Relaxed point defects in CoNi (Pmma)

Each is one defect in a periodic cell, named by the atoms that it adds and removes. Nearby atoms may have rearranged, and its site needn't be the most stable one. Unless it was free, the lattice is the bulk crystal's, which may come from another functional.

One Co vacancy (Co31Ni32, net moment 81 μB), relaxed in r2SCAN:
63
Lattice="-8.014 -4.8735 0 8.014 -4.8735 0 0 4.8735 8.7066" pbc="T T T"
Co 1.002 -7.352 0.69
Co -3.005 -7.31 0.695
Co -3.023 -4.873 0.693
Co 1.002 -4.873 0.692
Co 5.026 -4.873 0.693
Co -3.005 -2.437 0.695
Co 1.002 -2.395 0.69
Ni -1.001 -6.091 1.482
Ni 3.005 -6.091 1.482
Ni -5.018 -3.659 1.478
Ni -1.001 -3.656 1.482
Ni 3.005 -3.656 1.482
Ni 7.021 -3.659 1.478
Ni -0.993 -1.215 1.478
Ni 2.996 -1.215 1.478
Ni -3.007 -6.09 2.867
Ni 1.002 -6.094 2.865
Ni -7.012 -3.658 2.865
Ni -3.007 -3.657 2.867
Ni 1.002 -3.653 2.865
Ni 5.011 -3.657 2.867
Ni -3.003 -1.217 2.867
Ni 1.002 -1.216 2.865
Co -0.985 0 3.648
Co 2.989 0 3.648
Co -1.002 -4.873 3.658
Co 3.006 -4.873 3.658
Co -5.011 -2.439 3.658
Co -1 -2.434 3.658
Co 3.003 -2.434 3.658
Co 7.014 -2.439 3.658
Co -3.008 -4.873 5.043
Co 1.002 -4.873 5.043
Co -7.012 -2.44 5.042
Co -3.005 -2.437 5.046
Co 1.002 -2.434 5.042
Co 5.009 -2.437 5.046
Co -3.003 0 5.043
Co 1.002 0 5.049
Ni -0.999 -3.656 5.836
Ni 3.002 -3.656 5.836
Ni -5.012 -1.217 5.836
Ni -1.006 -1.218 5.842
Ni 3.01 -1.218 5.842
Ni 7.015 -1.217 5.836
Ni -1.006 1.218 5.842
Ni 3.01 1.218 5.842
Ni -2.992 -3.657 7.226
Ni 1.002 -3.656 7.229
Ni -7.012 -1.217 7.229
Ni -3.019 -1.216 7.226
Ni 1.002 -1.217 7.226
Ni 5.022 -1.216 7.226
Ni -3.019 1.216 7.226
Ni 1.002 1.217 7.226
Co -0.993 -2.445 8.022
Co 2.997 -2.445 8.022
Co -5.042 0 8.044
Co -1.007 0 8.017
Co 3.011 0 8.017
Co 7.045 0 8.044
Co -0.993 2.445 8.022
Co 2.997 2.445 8.022

One Ni vacancy (Co32Ni31, net moment 82.3 μB), relaxed in r2SCAN:
63
Lattice="-8.014 -4.8735 0 8.014 -4.8735 0 0 4.8735 8.7066" pbc="T T T"
Co -2.996 -7.312 0.695
Co 1.002 -7.323 0.712
Co -7.012 -4.861 0.712
Co -3.015 -4.872 0.695
Co 1.002 -4.879 0.689
Co 5.018 -4.872 0.695
Co -3.015 -2.438 0.695
Co 1.002 -2.431 0.689
Ni -1 -6.094 1.49
Ni 3.003 -6.094 1.49
Ni -5.04 -3.655 1.515
Ni -1.006 -3.655 1.485
Ni 3.009 -3.655 1.485
Ni 7.044 -3.655 1.515
Ni -1 -1.216 1.49
Ni 3.003 -1.216 1.49
Ni -3.005 -6.092 2.871
Ni 1.002 -6.106 2.865
Ni -3.013 -3.655 2.866
Ni 1.002 -3.655 2.86
Ni 5.016 -3.655 2.866
Ni -3.005 -1.218 2.871
Ni 1.002 -1.204 2.865
Co -1 -4.876 3.661
Co 3.003 -4.876 3.661
Co -5.033 -2.454 3.654
Co 7.036 -2.454 3.654
Co -1 -2.435 3.661
Co 3.003 -2.435 3.661
Co -0.978 0.017 3.654
Co 2.981 0.017 3.654
Co -3.013 -4.873 5.04
Co 1.002 -4.877 5.041
Co -7.012 -2.457 5.02
Co -3.013 -2.437 5.04
Co 1.002 -2.433 5.041
Co 5.016 -2.437 5.04
Co -2.998 0 5.04
Co 1.002 0.02 5.02
Ni -1.005 -3.655 5.836
Ni 3.008 -3.655 5.836
Ni -5.01 -1.219 5.836
Ni -1 -1.218 5.836
Ni 3.004 -1.218 5.836
Ni 7.014 -1.219 5.836
Ni -1.002 1.218 5.839
Ni 3.006 1.218 5.839
Ni -3.003 -3.655 7.222
Ni 1.002 -3.655 7.22
Ni -7.012 -1.221 7.218
Ni -3.005 -1.218 7.22
Ni 1.002 -1.216 7.218
Ni 5.009 -1.218 7.22
Ni -3.008 1.218 7.222
Ni 1.002 1.218 7.221
Co -0.997 -2.438 8.019
Co 3 -2.438 8.019
Co -5.014 0.001 8.019
Co -1.004 0 8.018
Co 3.008 0 8.018
Co 7.017 0.001 8.019
Co -1.004 2.437 8.018
Co 3.008 2.437 8.018
